Relaxed structures from a DFT study of Br on O's site in Al2O3 (R-3c)

They can include metastable forms and reference structures, such as a clean host or a free molecule. Learned potentials proposed many of the starting structures, and made any amorphous part.

A periodic cell (Al76BrO113, charge +2, net moment 1 μB), relaxed in HSE06:
190
Lattice="4.7596 10.9917 -4.3321 7.1393 -9.6178 -4.3321 -11.8989 -1.374 -4.3321" pbc="T T T"
Al 0.016 -0.009 -11.079
Al 0.005 -2.739 -10.608
Al -2.33 1.365 -10.585
Al 2.368 1.375 -10.581
O -3.117 -5.369 -9.757
O -0.936 -4.091 -9.762
O 1.647 -2.875 -9.751
O -3.125 -2.834 -9.781
O -0.719 -1.26 -9.771
O -0.703 1.264 -9.754
O -3.116 2.833 -9.776
O 4.006 -1.378 -9.68
O -3.286 0.014 -9.737
O 1.465 -0.016 -9.744
O 3.99 1.203 -9.678
O 1.661 2.86 -9.742
O -0.925 4.106 -9.747
O -3.108 5.37 -9.74
O 6.176 -0.104 -9.612
Al 7.131 1.344 -9.074
Al -4.759 -5.512 -8.891
Al 0.01 -5.409 -8.918
Al 7.148 -1.469 -8.898
Al -2.355 -1.38 -8.92
Al 2.34 -1.411 -8.877
Al 0.014 2.745 -8.906
Al -4.757 2.763 -8.91
Al 4.686 2.77 -8.888
Al -2.379 6.86 -8.905
Al 9.587 0.002 -8.458
Al -4.745 -8.241 -8.422
Al -2.392 -4.124 -8.43
Al 2.393 -4.132 -8.422
Al 0.023 -0.001 -8.437
Al -2.371 4.111 -8.428
Al 2.372 4.135 -8.423
Al -4.768 8.226 -8.438
Al 4.737 -0.079 -8.344
Al -4.745 -0.006 -8.348
O 7.846 0.032 -7.696
O 5.617 1.447 -7.663
O 7.981 2.662 -7.664
O -3.832 -9.62 -7.583
O -6.432 -8.37 -7.591
O -1.685 -8.328 -7.604
O -4.04 -6.761 -7.576
O 0.728 -6.707 -7.601
O -6.22 -5.508 -7.566
O -1.461 -5.489 -7.592
O 3.313 -5.494 -7.568
O -4.039 -4.245 -7.598
O 0.734 -4.217 -7.592
O 5.496 -4.245 -7.57
O 3.102 -2.657 -7.561
O -6.41 -2.642 -7.588
O -1.635 -2.642 -7.609
O 7.866 -2.615 -7.58
O -3.819 -1.381 -7.59
O 0.928 -1.376 -7.58
O 10.437 -1.367 -7.596
O -6.408 -0.12 -7.594
O -1.62 -0.127 -7.624
O 3.11 -0.136 -7.551
O -4.011 1.49 -7.588
O 0.748 1.484 -7.588
O 10.256 1.499 -7.581
O -1.45 2.739 -7.586
O 3.326 2.738 -7.573
O -6.21 2.758 -7.612
O -4.02 4 -7.582
O 0.737 4.002 -7.58
O -6.415 5.611 -7.588
O -1.643 5.578 -7.576
O 3.108 5.606 -7.587
O -3.834 6.855 -7.577
O 0.923 6.862 -7.588
O -6.412 8.126 -7.594
O -4.054 9.7 -7.555
O 5.689 -1.413 -7.512
O 5.466 4.014 -7.54
O -1.65 8.087 -7.548
Al -4.755 -2.766 -6.754
Al -2.34 1.346 -6.797
Al -7.123 1.378 -6.805
Al -7.14 -6.872 -6.734
Al -2.397 -6.855 -6.736
Al 2.372 -6.836 -6.712
Al 4.742 -2.785 -6.709
Al 0.014 -2.748 -6.739
Al 9.524 -2.734 -6.746
Al 2.387 1.364 -6.732
Al -4.773 5.488 -6.744
Al 0.019 5.486 -6.743
Al 4.749 5.522 -6.734
Al -2.54 9.368 -6.598
Al 7.153 1.372 -6.545
Al -0.011 -5.482 -6.27
Al -7.146 -1.368 -6.259
Al -2.339 -1.422 -6.291
Al -9.534 2.775 -6.284
Al -4.757 2.757 -6.275
Al 0.029 2.75 -6.265
Al -2.371 6.763 -6.257
Al 2.38 6.89 -6.275
Al 7.141 6.872 -6.254
Al -4.769 -5.499 -6.25
Al 4.771 -5.504 -6.247
Al 2.389 -1.386 -6.239
Al 7.1 -1.431 -6.214
Al 4.748 2.8 -6.222
O -3.286 -2.795 -5.489
O -5.482 -1.494 -5.472
O -3 0.119 -5.514
O -5.675 1.377 -5.489
O -7.873 2.728 -5.475
O 4.036 -9.692 -5.408
O 6.438 -8.133 -5.422
O -0.927 -6.868 -5.426
O 3.831 -6.884 -5.432
O -3.113 -5.615 -5.417
O 1.643 -5.598 -5.412
O 6.414 -5.62 -5.405
O -5.492 -4.015 -5.41
O -0.724 -4.01 -5.424
O 4.03 -4.027 -5.402
O 6.207 -2.782 -5.391
O -8.055 -2.742 -5.405
O 1.46 -2.748 -5.411
O -10.242 -1.489 -5.419
O -0.71 -1.493 -5.426
O 4.033 -1.501 -5.4
O 1.679 0.112 -5.412
O 6.429 0.095 -5.4
O -7.884 0.154 -5.433
O -10.431 1.387 -5.423
O -0.866 1.368 -5.436
O 3.877 1.372 -5.44
O -3.101 2.625 -5.396
O 1.676 2.637 -5.422
O 6.404 2.631 -5.397
O -5.485 4.237 -5.427
O -0.721 4.215 -5.412
O 4.023 4.256 -5.406
O -3.305 5.455 -5.407
O 1.457 5.506 -5.418
O 6.218 5.503 -5.417
O -0.736 6.713 -5.404
O 4.029 6.768 -5.424
O 1.631 8.375 -5.43
O 6.416 8.357 -5.419
O 3.834 9.623 -5.426
O 1.639 -8.078 -5.296
Al -4.591 -0.054 -4.765
Al 4.817 -8.211 -4.595
Al -2.377 -4.119 -4.586
Al 2.378 -4.106 -4.57
Al -9.53 -0.004 -4.581
Al 0.044 -0.026 -4.581
Al 4.757 -0.016 -4.565
Al 2.38 4.136 -4.581
Al 4.764 8.244 -4.593
Al -2.365 4.121 -4.548
Al -7.284 1.578 -4.24
Al 2.34 -6.814 -4.062
Al -4.743 -2.757 -4.109
Al -0.006 -2.754 -4.087
Al 4.762 -2.761 -4.071
Al -2.214 1.386 -4.148
Al 2.388 1.383 -4.09
Al 0.001 5.47 -4.092
Al 4.753 5.51 -4.097
O -3.91 -1.295 -3.483
O -3.955 1.467 -3.519
O 0.928 -4.122 -3.251
O -1.648 -2.863 -3.254
O 0.737 -1.265 -3.255
O -1.443 0.009 -3.254
O 0.743 1.26 -3.254
O -1.612 2.865 -3.252
O 3.119 2.872 -3.267
O 0.931 4.124 -3.252
O 3.098 5.403 -3.263
O 3.109 -5.387 -3.243
O 3.112 -2.864 -3.24
O 3.311 0.007 -3.249
Br -6.106 0.094 -3.05
Al -2.46 -1.347 -2.466
Al 2.386 -1.373 -2.412
Al 0.026 2.744 -2.401
Al 0.006 -0.013 -1.937

A periodic cell (Al76BrO113, charge +3, net moment 2 μB), relaxed in HSE06:
190
Lattice="4.7596 10.9917 -4.3321 7.1393 -9.6178 -4.3321 -11.8989 -1.374 -4.3321" pbc="T T T"
Al 0.022 -0.009 -11.073
Al 0.004 -2.743 -10.6
Al -2.325 1.365 -10.577
Al 2.371 1.373 -10.577
O -0.938 -4.095 -9.753
O -3.126 -2.836 -9.772
O -0.719 -1.262 -9.766
O -0.699 1.262 -9.751
O -3.12 2.828 -9.775
O -3.117 -5.371 -9.747
O 1.645 -2.878 -9.746
O 4.008 -1.383 -9.675
O -3.287 0.014 -9.731
O 1.471 -0.018 -9.742
O 4.016 1.203 -9.706
O 1.666 2.861 -9.742
O -0.927 4.103 -9.745
O -3.116 5.361 -9.743
O 6.185 -0.11 -9.596
Al 7.128 1.348 -9.04
Al -4.76 -5.517 -8.889
Al 0.005 -5.421 -8.916
Al 7.145 -1.477 -8.885
Al -2.354 -1.381 -8.923
Al 2.34 -1.415 -8.873
Al 0.016 2.744 -8.904
Al -4.762 2.765 -8.919
Al 4.686 2.772 -8.887
Al -2.41 6.843 -8.906
Al -4.743 -8.243 -8.417
Al -2.39 -4.13 -8.425
Al 2.39 -4.136 -8.418
Al -4.75 -0.004 -8.355
Al 0.026 -0.003 -8.434
Al 9.584 0 -8.417
Al -2.371 4.106 -8.429
Al 2.37 4.135 -8.418
Al -4.772 8.227 -8.437
Al 4.742 -0.087 -8.334
O 7.848 0.029 -7.68
O 5.617 1.443 -7.659
O 7.973 2.652 -7.672
O -3.822 -9.618 -7.578
O -6.434 -8.374 -7.589
O -1.644 -8.347 -7.588
O -4.032 -6.764 -7.573
O 0.732 -6.745 -7.595
O -6.217 -5.511 -7.564
O -1.456 -5.497 -7.588
O 3.311 -5.496 -7.566
O -4.032 -4.239 -7.579
O 0.731 -4.233 -7.585
O 5.494 -4.248 -7.566
O 3.099 -2.659 -7.558
O -6.419 -2.643 -7.59
O -1.643 -2.648 -7.593
O 7.867 -2.618 -7.574
O -3.824 -1.379 -7.58
O 0.926 -1.38 -7.578
O 10.436 -1.371 -7.587
O -6.41 -0.118 -7.588
O -1.621 -0.131 -7.623
O 3.111 -0.135 -7.555
O -4.015 1.485 -7.578
O 0.747 1.483 -7.585
O 10.256 1.5 -7.575
O -1.451 2.738 -7.585
O 3.325 2.733 -7.577
O -6.212 2.761 -7.616
O -4.024 4.003 -7.584
O 0.736 4.001 -7.577
O -6.418 5.611 -7.585
O -1.648 5.58 -7.577
O 3.099 5.616 -7.58
O -3.837 6.855 -7.576
O 0.907 6.867 -7.583
O -6.414 8.127 -7.592
O -4.045 9.699 -7.557
O 5.691 -1.418 -7.503
O 5.462 4.012 -7.539
O -1.656 8.09 -7.547
Al -4.769 -2.762 -6.776
Al -2.334 1.349 -6.802
Al -7.136 1.387 -6.818
Al -7.145 -6.876 -6.736
Al -2.388 -6.861 -6.731
Al 2.376 -6.838 -6.712
Al 0.018 -2.755 -6.736
Al 4.739 -2.789 -6.706
Al 9.523 -2.74 -6.738
Al 2.386 1.362 -6.732
Al -4.777 5.493 -6.741
Al 0.011 5.477 -6.735
Al 4.745 5.522 -6.731
Al -2.554 9.368 -6.589
Al 7.15 1.37 -6.536
Al -4.769 -5.511 -6.251
Al -0.014 -5.484 -6.262
Al -7.166 -1.375 -6.268
Al -2.325 -1.418 -6.302
Al 0.029 2.748 -6.261
Al -9.536 2.772 -6.275
Al -4.756 2.782 -6.294
Al 2.371 6.883 -6.261
Al 7.133 6.869 -6.257
Al 4.77 -5.506 -6.243
Al 2.387 -1.39 -6.238
Al 7.099 -1.436 -6.205
Al 4.742 2.8 -6.221
Al -2.374 6.757 -6.25
O -5.492 -1.493 -5.478
O -2.996 0.11 -5.517
O -5.689 1.395 -5.508
O -7.872 2.713 -5.468
O 4.027 -9.702 -5.411
O 6.438 -8.136 -5.417
O -0.931 -6.864 -5.417
O 3.828 -6.892 -5.434
O -3.117 -5.607 -5.411
O 1.64 -5.602 -5.412
O 6.415 -5.625 -5.4
O -5.51 -4.019 -5.417
O -0.735 -4.008 -5.415
O 4.029 -4.03 -5.399
O 1.455 -2.751 -5.41
O 6.208 -2.785 -5.382
O -8.059 -2.749 -5.406
O -3.305 -2.75 -5.425
O -10.236 -1.488 -5.415
O -0.712 -1.493 -5.421
O 4.03 -1.504 -5.399
O -7.862 0.144 -5.41
O 1.678 0.109 -5.41
O 6.429 0.094 -5.392
O -10.425 1.382 -5.414
O -0.871 1.364 -5.432
O 3.874 1.371 -5.438
O -3.108 2.622 -5.397
O 1.674 2.634 -5.418
O 6.401 2.631 -5.395
O -5.491 4.234 -5.424
O -0.725 4.211 -5.41
O 4.017 4.257 -5.405
O -3.309 5.451 -5.406
O 1.451 5.504 -5.413
O 6.211 5.504 -5.419
O -0.739 6.711 -5.4
O 4.022 6.773 -5.421
O 1.628 8.38 -5.427
O 6.411 8.356 -5.418
O 3.833 9.63 -5.414
O 1.631 -8.086 -5.301
Al -4.636 0.016 -4.932
Al 4.816 -8.21 -4.593
Al -2.379 -4.125 -4.569
Al 2.374 -4.109 -4.571
Al -9.523 -0.006 -4.574
Al 0.046 -0.028 -4.581
Al 4.752 -0.018 -4.57
Al 2.375 4.133 -4.576
Al 4.767 8.24 -4.582
Al -2.367 4.121 -4.543
Al -7.262 1.557 -4.237
Al 2.334 -6.816 -4.064
Al -4.807 -2.828 -4.142
Al -0.009 -2.752 -4.087
Al 4.757 -2.767 -4.072
Al -2.212 1.388 -4.142
Al 2.383 1.38 -4.091
Al -0.002 5.466 -4.084
Al 4.748 5.512 -4.096
O -3.959 1.472 -3.551
O -3.913 -1.298 -3.514
O 0.918 -4.121 -3.251
O 0.737 1.257 -3.251
O 3.112 2.866 -3.262
O 3.097 5.398 -3.256
O 3.104 -5.391 -3.244
O 3.107 -2.869 -3.24
O -1.671 -2.842 -3.246
O 0.73 -1.264 -3.249
O -1.456 0.002 -3.246
O 3.306 0.007 -3.245
O -1.614 2.862 -3.249
O 0.93 4.122 -3.245
Br -5.961 0.015 -3.04
Al 2.382 -1.381 -2.412
Al -2.385 -1.345 -2.378
Al 0.025 2.746 -2.397
Al 0.022 -0.001 -1.932

A periodic cell (Al76BrO113, charge +1), relaxed in HSE06:
190
Lattice="4.7596 10.9917 -4.3321 7.1393 -9.6178 -4.3321 -11.8989 -1.374 -4.3321" pbc="T T T"
Al 0.013 -0.011 -11.072
Al 0.001 -2.742 -10.604
Al -2.333 1.364 -10.584
Al 2.358 1.375 -10.577
O -3.12 -5.37 -9.755
O -0.937 -4.095 -9.758
O -3.126 -2.836 -9.777
O -0.724 -1.263 -9.764
O -0.704 1.262 -9.753
O -3.117 2.835 -9.777
O -0.923 4.11 -9.752
O 1.641 -2.878 -9.748
O 3.997 -1.39 -9.672
O -3.288 0.013 -9.736
O 1.458 -0.021 -9.738
O 3.967 1.192 -9.657
O 1.657 2.861 -9.742
O -3.107 5.373 -9.745
O 6.172 -0.113 -9.603
Al 7.131 1.336 -9.097
Al -4.763 -5.511 -8.892
Al 0.012 -5.417 -8.914
Al 7.149 -1.473 -8.895
Al -2.359 -1.378 -8.91
Al 2.331 -1.419 -8.868
Al 0.01 2.747 -8.904
Al -4.759 2.764 -8.903
Al 4.688 2.762 -8.889
Al -2.383 6.859 -8.902
Al 9.585 -0.001 -8.451
Al -4.749 -8.239 -8.424
Al -2.392 -4.124 -8.424
Al 2.398 -4.147 -8.414
Al 0.014 0 -8.427
Al -2.372 4.107 -8.428
Al 2.375 4.133 -8.424
Al -4.779 8.221 -8.44
Al 4.732 -0.081 -8.341
Al -4.743 -0.002 -8.339
O 7.842 0.019 -7.681
O 5.608 1.444 -7.654
O 7.982 2.66 -7.664
O -3.841 -9.619 -7.58
O -6.43 -8.371 -7.587
O -1.696 -8.329 -7.607
O -4.041 -6.759 -7.578
O 0.73 -6.718 -7.606
O -6.222 -5.506 -7.567
O -1.458 -5.49 -7.592
O 3.319 -5.508 -7.581
O -4.04 -4.242 -7.593
O 0.736 -4.22 -7.591
O 5.494 -4.241 -7.575
O 3.096 -2.662 -7.556
O -6.407 -2.639 -7.578
O -1.637 -2.641 -7.605
O 7.862 -2.62 -7.576
O -3.819 -1.383 -7.592
O 0.922 -1.379 -7.574
O 10.434 -1.371 -7.59
O -6.407 -0.118 -7.589
O -1.626 -0.118 -7.615
O -4.015 1.493 -7.593
O 0.752 1.481 -7.584
O 10.257 1.496 -7.572
O -1.431 2.738 -7.609
O 3.324 2.737 -7.57
O -6.212 2.761 -7.613
O -4.029 4.009 -7.6
O 0.744 4.001 -7.58
O -6.419 5.61 -7.587
O -1.643 5.571 -7.576
O 3.112 5.604 -7.589
O -3.841 6.852 -7.578
O 0.923 6.855 -7.589
O -6.419 8.122 -7.59
O 5.683 -1.416 -7.507
O 3.106 -0.143 -7.541
O 5.469 4.01 -7.546
O -1.663 8.07 -7.541
O -4.085 9.687 -7.549
Al 2.434 -6.963 -6.798
Al -7.115 1.384 -6.798
Al -2.343 1.374 -6.768
Al -7.142 -6.873 -6.736
Al -2.394 -6.854 -6.739
Al -4.752 -2.752 -6.738
Al 0.007 -2.756 -6.734
Al 4.74 -2.789 -6.708
Al 9.521 -2.736 -6.741
Al 2.385 1.362 -6.726
Al -4.775 5.483 -6.743
Al 0.023 5.481 -6.744
Al 4.753 5.518 -6.738
Al -2.575 9.344 -6.603
Al 7.151 1.374 -6.548
Al -4.768 -5.495 -6.251
Al 0.023 -5.5 -6.268
Al 4.759 -5.51 -6.262
Al -2.348 -1.405 -6.281
Al -4.733 2.749 -6.256
Al 0.024 2.745 -6.261
Al -9.538 2.771 -6.284
Al -2.37 6.755 -6.257
Al 2.38 6.891 -6.276
Al 7.141 6.87 -6.259
Al -7.126 -1.358 -6.237
Al 2.383 -1.386 -6.23
Al 7.099 -1.425 -6.215
Al 4.75 2.797 -6.226
O -3.281 -2.796 -5.487
O -3.009 0.118 -5.508
O -5.689 1.391 -5.476
O -7.883 2.73 -5.474
O -3.048 2.661 -5.488
O 4.051 -9.716 -5.378
O 6.436 -8.134 -5.419
O -0.926 -6.876 -5.427
O 3.839 -6.888 -5.422
O -3.111 -5.615 -5.419
O 1.656 -5.607 -5.414
O 6.409 -5.618 -5.406
O -5.494 -4.013 -5.406
O -0.717 -4.019 -5.424
O 4.032 -4.026 -5.405
O 1.46 -2.75 -5.408
O 6.207 -2.778 -5.387
O -8.055 -2.739 -5.401
O -10.247 -1.491 -5.418
O -5.465 -1.477 -5.444
O -0.712 -1.495 -5.422
O 4.032 -1.5 -5.393
O 1.67 0.113 -5.405
O 6.426 0.097 -5.395
O -7.898 0.155 -5.441
O -10.437 1.387 -5.422
O -0.875 1.377 -5.424
O 3.875 1.371 -5.437
O 1.675 2.636 -5.419
O 6.402 2.632 -5.398
O -5.484 4.236 -5.428
O -0.709 4.222 -5.416
O 4.023 4.254 -5.408
O -3.307 5.459 -5.41
O 1.461 5.506 -5.417
O 6.216 5.502 -5.422
O -0.734 6.712 -5.404
O 4.029 6.765 -5.424
O 1.636 8.364 -5.417
O 6.415 8.355 -5.417
O 3.838 9.618 -5.42
O 1.635 -8.096 -5.298
Al 4.815 -8.215 -4.593
Al -2.372 -4.118 -4.587
Al 2.377 -4.118 -4.578
Al -9.536 -0.004 -4.579
Al -4.546 0.006 -4.624
Al 0.016 -0.009 -4.575
Al 4.757 -0.013 -4.554
Al -2.367 4.103 -4.575
Al 2.38 4.134 -4.581
Al 4.761 8.24 -4.59
Al -7.279 1.575 -4.247
Al 2.344 -6.813 -4.098
Al -4.75 -2.752 -4.106
Al -0.003 -2.751 -4.086
Al 4.761 -2.757 -4.069
Al -2.304 1.408 -4.12
Al 2.385 1.38 -4.085
Al -0.004 5.467 -4.092
Al 4.753 5.507 -4.098
O -3.917 -1.333 -3.441
O -3.933 1.36 -3.435
O -1.644 -2.865 -3.25
O 0.741 -1.265 -3.252
O -1.436 0.009 -3.253
O -1.611 2.876 -3.256
O 3.12 2.874 -3.267
O 0.93 4.124 -3.251
O 3.096 5.404 -3.263
O 3.11 -5.388 -3.245
O 0.928 -4.121 -3.25
O 3.112 -2.864 -3.239
O 3.314 0.008 -3.247
O 0.746 1.263 -3.247
Br -6.185 0.057 -3.045
Al -2.457 -1.338 -2.46
Al 2.39 -1.369 -2.412
Al 0.017 2.743 -2.405
Al 0.001 -0.014 -1.942

A periodic cell (Al76BrO113, charge +2, net moment 1 μB), relaxed in HSE06:
190
Lattice="4.7596 10.9917 -4.3321 7.1393 -9.6178 -4.3321 -11.8989 -1.374 -4.3321" pbc="T T T"
Al -0.028 -0.003 -11.069
Al -0.006 -2.749 -10.566
Al 2.38 1.376 -10.59
Al -2.39 1.373 -10.486
O 1.647 -2.858 -9.754
O 4.017 -1.262 -9.764
O 1.442 0.008 -9.772
O 4.019 1.262 -9.756
O 1.642 2.859 -9.766
O -0.924 4.12 -9.761
O -3.113 5.381 -9.751
O -3.102 -5.389 -9.747
O -0.922 -4.122 -9.733
O -3.108 -2.862 -9.737
O -0.739 -1.255 -9.749
O -3.321 0 -9.715
O 6.189 -0.006 -9.745
O 8.695 1.206 -9.681
O -0.729 1.266 -9.745
O -3.115 2.865 -9.725
Al -4.745 -5.463 -8.911
Al 0.009 -5.493 -8.898
Al -2.386 -1.378 -8.891
Al 2.374 -1.372 -8.924
Al 7.106 -1.369 -8.896
Al -4.772 2.743 -8.891
Al 4.733 2.736 -8.898
Al 0.003 2.758 -8.905
Al -2.368 6.858 -8.905
Al -2.368 -4.115 -8.412
Al 2.385 -4.127 -8.421
Al 9.481 -0.052 -8.369
Al -4.762 0.001 -8.392
Al 0.001 0.002 -8.424
Al 4.748 -0.004 -8.428
Al -2.388 4.125 -8.417
Al 2.378 4.132 -8.418
Al -4.753 8.229 -8.416
Al -4.735 -8.102 -8.308
O -3.904 -9.608 -7.647
O -6.444 -8.376 -7.581
O -1.677 -8.355 -7.593
O 0.726 -6.761 -7.572
O -3.996 -6.702 -7.555
O -6.2 -5.51 -7.59
O -1.45 -5.49 -7.574
O 3.315 -5.506 -7.57
O -4.024 -4.222 -7.582
O 0.734 -4.238 -7.584
O 5.504 -4.236 -7.583
O -6.398 -2.644 -7.584
O -1.642 -2.626 -7.571
O 3.112 -2.64 -7.592
O 7.868 -2.626 -7.579
O -3.83 -1.368 -7.564
O 0.922 -1.373 -7.595
O 5.673 -1.378 -7.585
O 10.438 -1.388 -7.562
O -6.405 -0.116 -7.564
O -1.647 -0.107 -7.576
O 3.104 -0.117 -7.604
O 7.839 -0.113 -7.552
O -4.029 1.487 -7.567
O 0.726 1.489 -7.588
O 5.463 1.482 -7.572
O -6.215 2.744 -7.567
O 3.288 2.748 -7.588
O -1.454 2.753 -7.586
O -4.035 4.011 -7.575
O 0.726 4.016 -7.592
O 5.439 4.018 -7.569
O -6.411 5.6 -7.575
O -1.653 5.61 -7.587
O 3.104 5.618 -7.58
O -3.842 6.864 -7.589
O 0.921 6.881 -7.582
O -6.431 8.139 -7.602
O -1.661 8.132 -7.586
O -4.056 9.738 -7.592
O 10.159 1.473 -7.547
O 7.917 2.792 -7.471
Al 4.761 -2.754 -6.752
Al 0.015 -2.75 -6.764
Al -2.373 1.382 -6.762
Al 2.383 1.369 -6.763
Al -0.002 5.503 -6.755
Al -7.152 -6.859 -6.73
Al -2.352 -6.857 -6.716
Al 2.369 -6.87 -6.73
Al 9.516 -2.756 -6.725
Al -4.749 -2.745 -6.738
Al -7.132 1.37 -6.733
Al 7.077 1.351 -6.682
Al -4.759 5.494 -6.733
Al 4.743 5.502 -6.726
Al -2.4 9.61 -6.744
Al 2.325 -9.624 -6.257
Al -0.006 -5.49 -6.26
Al 4.762 -5.501 -6.253
Al -7.106 -1.36 -6.254
Al 2.401 -1.389 -6.285
Al 7.142 -1.379 -6.253
Al -9.475 2.769 -6.255
Al -4.763 2.752 -6.251
Al 0.01 2.765 -6.273
Al 7.128 6.847 -6.257
Al -2.386 6.875 -6.264
Al 2.38 6.851 -6.258
Al -4.754 -5.48 -6.244
Al -2.374 -1.37 -6.249
Al 4.747 2.75 -6.249
O 1.691 0.106 -5.462
O -10.468 1.372 -5.453
O 1.632 -8.129 -5.399
O -0.927 -6.868 -5.414
O 3.791 -6.874 -5.378
O -3.105 -5.602 -5.405
O 1.633 -5.596 -5.409
O 6.428 -5.634 -5.406
O -5.482 -4.007 -5.413
O -0.736 -3.999 -5.421
O 4.044 -4.022 -5.423
O -8.025 -2.763 -5.427
O 1.462 -2.762 -5.446
O 6.223 -2.753 -5.422
O -3.298 -2.739 -5.409
O -10.173 -1.529 -5.437
O -5.477 -1.482 -5.408
O -0.723 -1.453 -5.384
O 4.039 -1.499 -5.422
O -7.868 0.112 -5.415
O -3.095 0.119 -5.39
O 6.409 0.1 -5.4
O -5.676 1.374 -5.403
O -0.922 1.382 -5.419
O 3.846 1.369 -5.416
O -7.858 2.635 -5.403
O 1.66 2.645 -5.429
O 6.381 2.626 -5.378
O -3.104 2.651 -5.421
O -5.483 4.235 -5.407
O -0.722 4.245 -5.427
O 4.029 4.232 -5.41
O -3.303 5.503 -5.416
O 1.456 5.504 -5.431
O 6.211 5.488 -5.408
O 4.026 6.735 -5.407
O -0.736 6.765 -5.422
O 1.631 8.331 -5.395
O 6.405 8.36 -5.434
O 3.825 9.494 -5.429
Al 0.078 0.043 -4.66
Al -2.392 -4.116 -4.573
Al 2.395 -4.113 -4.586
Al -9.519 0.009 -4.59
Al -4.763 0.001 -4.566
Al 4.769 -0.015 -4.575
Al 2.391 4.139 -4.596
Al -2.371 4.151 -4.586
Al 4.762 8.172 -4.527
Al 4.388 -8.288 -4.361
Al -2.418 1.425 -4.151
Al 2.274 -6.805 -4.074
Al 0 -2.795 -4.137
Al 4.792 -2.761 -4.111
Al -4.771 -2.749 -4.096
Al -7.143 1.377 -4.087
Al 2.433 1.379 -4.122
Al -0.001 5.541 -4.125
Al 4.764 5.475 -4.08
O 0.924 -4.129 -3.252
O 3.151 -2.899 -3.269
O 0.846 -1.348 -3.343
O 3.334 -0.007 -3.264
O 0.774 1.241 -3.337
O -1.618 2.883 -3.294
O 0.97 4.198 -3.299
O 3.095 -5.385 -3.241
O -1.649 -2.85 -3.248
O -4.049 -1.265 -3.237
O -6.226 0.001 -3.245
O -1.494 -0.03 -3.229
O -4.019 1.263 -3.231
O 3.112 2.866 -3.246
O 3.126 5.39 -3.238
Al 0.129 2.845 -2.604
Al -2.465 -1.453 -2.357
Al 2.551 -1.431 -2.438
Al 0.241 -0.5 -1.975
Br -0.927 1.246 -1.304
